Relaxed crystal structures

BaNi4O8 (P-1), relaxed in r2SCAN+U:
{"group": "P-1", "cell": {"a": 5.606, "b": 5.742, "c": 6.964, "alpha": 112.39, "beta": 88.43, "gamma": 120.61}, "sites": [["Ba", "1f", 0.5, 0, 0.5], ["Ni", "1a", 0, 0, 0], ["Ni", "1d", 0.5, 0, 0], ["Ni", "1c", 0, 0.5, 0], ["Ni", "1e", 0.5, 0.5, 0], ["O", "2i", 0.208, 0.9176, 0.1486], ["O", "2i", 0.2233, 0.4598, 0.1636], ["O", "2i", 0.7243, 0.9129, 0.159], ["O", "2i", 0.7076, 0.4292, 0.1524]]}

SrNi4O8 (P-1), relaxed in r2SCAN+U:
{"group": "P-1", "cell": {"a": 5.598, "b": 5.731, "c": 6.637, "alpha": 113.86, "beta": 88.41, "gamma": 120.61}, "sites": [["Sr", "1f", 0.5, 0, 0.5], ["Ni", "1a", 0, 0, 0], ["Ni", "1d", 0.5, 0, 0], ["Ni", "1c", 0, 0.5, 0], ["Ni", "1e", 0.5, 0.5, 0], ["O", "2i", 0.2117, 0.9251, 0.1598], ["O", "2i", 0.2278, 0.4689, 0.1748], ["O", "2i", 0.7282, 0.9207, 0.1704], ["O", "2i", 0.7101, 0.4342, 0.1609]]}
